Relaxed structures from a DFT study of these cases:
- Pt in place of one Mo atom in the top plane of the Mo(100) surface
- Pt in place of one Mo atom 1.4 Å below the Mo(100) surface
- Pt in place of one Mo atom 3.0 Å below the Mo(100) surface
- Pt in place of one Mo atom 4.6 Å below the Mo(100) surface

They can include metastable forms, forms that only their symmetry keeps from distorting, and reference structures, such as a clean host or a free molecule. Many lattices were held, and may come from another functional. Learned potentials proposed many of the starting structures, and made any amorphous part.

A slab (55 Mo and 1 Pt atoms), relaxed in rev-vdW-DF2 with the first 16 atoms held:
56
Lattice="8.9059 0 0 0 8.9059 0 0 0 22.9" pbc="T T F"
Mo 2.227 0 5.5
Mo 6.679 0 5.5
Mo 0 2.227 5.5
Mo 4.453 2.227 5.5
Mo 2.227 4.453 5.5
Mo 6.679 4.453 5.5
Mo 0 6.679 5.5
Mo 4.453 6.679 5.5
Mo 0 0 7.074
Mo 4.453 0 7.074
Mo 2.227 2.227 7.074
Mo 6.679 2.227 7.074
Mo 0 4.453 7.074
Mo 4.453 4.453 7.074
Mo 2.227 6.679 7.074
Mo 6.679 6.679 7.074
Mo 2.225 0.001 8.616
Mo 6.681 0.001 8.616
Mo 0 2.226 8.609
Mo 4.453 2.226 8.615
Mo 2.225 4.452 8.616
Mo 6.681 4.452 8.617
Mo 0 6.679 8.615
Mo 4.453 6.679 8.637
Mo 2.228 2.226 10.216
Mo 6.678 2.226 10.216
Mo 0 4.455 10.216
Mo 4.453 4.461 10.22
Mo 2.235 6.679 10.22
Mo 6.671 6.679 10.22
Mo 0 8.904 10.216
Mo 4.453 8.898 10.22
Mo 4.453 2.227 11.736
Mo 0 6.679 11.736
Mo 2.223 0.004 11.761
Mo 6.683 0.004 11.762
Mo 0 2.226 11.751
Mo 2.223 4.449 11.761
Mo 6.683 4.449 11.762
Mo 4.453 6.679 11.801
Mo 0 0.012 13.4
Mo 4.453 0.056 13.371
Mo 2.214 2.226 13.4
Mo 6.692 2.226 13.4
Mo 0 4.441 13.4
Mo 4.453 4.397 13.371
Mo 2.17 6.679 13.371
Mo 6.736 6.679 13.371
Mo 0.001 2.227 14.759
Mo 4.455 2.226 14.752
Mo 2.28 4.506 14.758
Mo 6.625 4.507 14.758
Mo 0.001 6.679 14.752
Pt 4.453 6.679 14.781
Mo 2.28 8.853 14.758
Mo 6.625 8.852 14.758

A slab (55 Mo and 1 Pt atoms), relaxed in rev-vdW-DF2 with the first 16 atoms held:
56
Lattice="8.9059 0 0 0 8.9059 0 0 0 22.9" pbc="T T F"
Mo 2.227 0 5.5
Mo 6.679 0 5.5
Mo 0 2.227 5.5
Mo 4.453 2.227 5.5
Mo 2.227 4.453 5.5
Mo 6.679 4.453 5.5
Mo 0 6.679 5.5
Mo 4.453 6.679 5.5
Mo 0 0 7.074
Mo 4.453 0 7.074
Mo 2.227 2.227 7.074
Mo 6.679 2.227 7.074
Mo 0 4.453 7.074
Mo 4.453 4.453 7.074
Mo 2.227 6.679 7.074
Mo 6.679 6.679 7.074
Mo 6.68 0 8.631
Mo 4.454 2.227 8.616
Mo 8.902 2.227 8.622
Mo 2.226 4.456 8.622
Mo 6.679 4.453 8.634
Mo 0 6.68 8.634
Mo 4.452 6.679 8.63
Mo 2.226 8.905 8.617
Mo 0.004 0.007 10.218
Mo 4.451 0.002 10.217
Mo 2.224 2.228 10.222
Mo 6.674 2.224 10.205
Mo 4.447 4.449 10.218
Mo 0.002 4.451 10.21
Mo 2.229 6.685 10.204
Mo 6.681 6.678 10.199
Mo 2.235 0.035 11.749
Mo 4.417 2.218 11.749
Mo 0.017 2.222 11.761
Mo 2.23 4.435 11.759
Mo 6.675 4.464 11.788
Mo 4.461 6.677 11.775
Mo 8.893 6.684 11.789
Mo 6.682 8.898 11.776
Mo 6.639 2.225 13.317
Mo 2.228 6.718 13.313
Mo 0.084 0.049 13.394
Mo 4.419 0.036 13.398
Mo 0.055 4.4 13.371
Mo 4.403 4.369 13.393
Mo 6.662 6.695 13.357
Pt 2.16 2.291 13.697
Mo 6.888 0.062 14.8
Mo 4.655 2.133 14.827
Mo 6.846 4.571 14.825
Mo 4.383 6.481 14.799
Mo 8.78 6.523 14.824
Mo 2.329 8.698 14.829
Mo 8.546 2.218 14.863
Mo 2.24 4.814 14.864

A slab (55 Mo and 1 Pt atoms), relaxed in rev-vdW-DF2 with the first 16 atoms held:
56
Lattice="8.9059 0 0 0 8.9059 0 0 0 22.9" pbc="T T F"
Mo 2.227 0 5.5
Mo 6.679 0 5.5
Mo 0 2.227 5.5
Mo 4.453 2.227 5.5
Mo 2.227 4.453 5.5
Mo 6.679 4.453 5.5
Mo 0 6.679 5.5
Mo 4.453 6.679 5.5
Mo 0 0 7.074
Mo 4.453 0 7.074
Mo 2.227 2.227 7.074
Mo 6.679 2.227 7.074
Mo 0 4.453 7.074
Mo 4.453 4.453 7.074
Mo 2.227 6.679 7.074
Mo 6.679 6.679 7.074
Mo 2.225 0 8.616
Mo 6.68 0 8.615
Mo 4.457 2.231 8.612
Mo 8.904 2.23 8.624
Mo 2.226 4.453 8.611
Mo 4.457 6.675 8.612
Mo 8.904 6.676 8.623
Mo 6.681 4.453 8.662
Mo 4.449 0 10.216
Mo 8.903 0 10.211
Mo 2.226 2.228 10.222
Mo 6.68 2.193 10.19
Mo 0.038 4.453 10.192
Mo 4.424 4.453 10.202
Mo 2.226 6.677 10.222
Mo 6.68 6.713 10.19
Mo 2.231 0 11.743
Mo 6.668 0 11.777
Mo 4.453 2.246 11.752
Mo 8.892 2.249 11.783
Mo 2.246 4.453 11.757
Pt 6.697 4.453 11.835
Mo 4.453 6.66 11.752
Mo 8.891 6.656 11.783
Mo 0.03 0 13.355
Mo 4.448 0 13.383
Mo 2.243 2.222 13.402
Mo 6.615 2.187 13.386
Mo 0.128 4.453 13.402
Mo 2.242 6.684 13.402
Mo 6.615 6.719 13.387
Mo 4.384 4.453 13.462
Mo 6.924 4.453 14.745
Mo 2.248 0.001 14.759
Mo 4.454 2.163 14.772
Mo 8.649 2.244 14.81
Mo 2.301 4.453 14.806
Mo 4.452 6.744 14.772
Mo 8.65 6.66 14.81
Mo 6.958 0 14.851

A slab (55 Mo and 1 Pt atoms), relaxed in rev-vdW-DF2 with the first 16 atoms held:
56
Lattice="8.9059 0 0 0 8.9059 0 0 0 22.9" pbc="T T F"
Mo 2.227 0 5.5
Mo 6.679 0 5.5
Mo 0 2.227 5.5
Mo 4.453 2.227 5.5
Mo 2.227 4.453 5.5
Mo 6.679 4.453 5.5
Mo 0 6.679 5.5
Mo 4.453 6.679 5.5
Mo 0 0 7.074
Mo 4.453 0 7.074
Mo 2.227 2.227 7.074
Mo 6.679 2.227 7.074
Mo 0 4.453 7.074
Mo 4.453 4.453 7.074
Mo 2.227 6.679 7.074
Mo 6.679 6.679 7.074
Mo 2.227 0 8.626
Mo 6.682 0 8.61
Mo 4.456 2.229 8.618
Mo 8.903 2.229 8.614
Mo 2.227 4.453 8.613
Mo 4.456 6.677 8.618
Mo 8.903 6.677 8.614
Mo 6.681 4.453 8.668
Mo 0.002 0 10.225
Mo 4.454 0 10.216
Mo 2.227 2.226 10.216
Mo 6.677 2.185 10.193
Mo 0.047 4.453 10.193
Mo 4.412 4.453 10.189
Mo 2.227 6.679 10.217
Mo 6.677 6.721 10.193
Mo 2.214 0 11.779
Mo 6.697 0 11.759
Mo 4.479 2.247 11.771
Mo 8.874 2.254 11.756
Mo 2.221 4.453 11.776
Pt 6.697 4.454 11.776
Mo 4.479 6.659 11.771
Mo 8.873 6.652 11.756
Mo 4.492 0 13.346
Mo 8.887 0 13.399
Mo 2.194 2.236 13.362
Mo 6.688 2.174 13.44
Mo 4.438 4.453 13.403
Mo 2.194 6.67 13.362
Mo 6.688 6.732 13.441
Mo 0.048 4.453 13.452
Mo 6.708 4.454 14.7
Mo 6.68 0.003 14.804
Mo 4.218 2.181 14.819
Mo 8.863 2.233 14.765
Mo 2.44 4.451 14.841
Mo 4.218 6.722 14.82
Mo 8.863 6.676 14.765
Mo 2.482 8.904 14.821

A slab (55 Mo and 1 Pt atoms), relaxed in rev-vdW-DF2 with the first 16 atoms held:
56
Lattice="8.9059 0 0 0 8.9059 0 0 0 22.9" pbc="T T F"
Mo 2.227 0 5.5
Mo 6.679 0 5.5
Mo 0 2.227 5.5
Mo 4.453 2.227 5.5
Mo 2.227 4.453 5.5
Mo 6.679 4.453 5.5
Mo 0 6.679 5.5
Mo 4.453 6.679 5.5
Mo 0 0 7.074
Mo 4.453 0 7.074
Mo 2.227 2.227 7.074
Mo 6.679 2.227 7.074
Mo 0 4.453 7.074
Mo 4.453 4.453 7.074
Mo 2.227 6.679 7.074
Mo 6.679 6.679 7.074
Mo 2.267 0 8.589
Mo 6.641 0 8.59
Mo 4.453 2.231 8.632
Mo 8.905 2.265 8.589
Mo 2.232 4.453 8.632
Mo 6.678 4.453 8.633
Mo -0.001 6.641 8.589
Mo 4.453 6.675 8.632
Pt 0.003 0 10.194
Mo 4.456 0 10.213
Mo 2.193 2.196 10.211
Mo 6.713 2.193 10.211
Mo 0 4.453 10.22
Mo 4.456 4.453 10.215
Mo 2.193 6.71 10.211
Mo 6.713 6.712 10.211
Mo 2.28 0 11.809
Mo 6.644 0 11.824
Mo 4.452 2.231 11.772
Mo 8.903 2.279 11.817
Mo 2.235 4.453 11.768
Mo 6.679 4.453 11.78
Mo 8.903 6.627 11.817
Mo 4.452 6.675 11.772
Mo 0.025 0 13.29
Mo 4.475 0 13.396
Mo 2.215 2.231 13.37
Mo 6.649 2.239 13.376
Mo 0.034 4.453 13.415
Mo 4.465 4.453 13.382
Mo 2.215 6.675 13.37
Mo 6.649 6.667 13.376
Mo 2.396 0 14.798
Mo 6.961 0.001 14.822
Mo 4.267 2.201 14.801
Mo 8.685 2.164 14.815
Mo 2.409 4.453 14.797
Mo 6.888 4.454 14.814
Mo 4.268 6.704 14.801
Mo 8.685 6.742 14.815
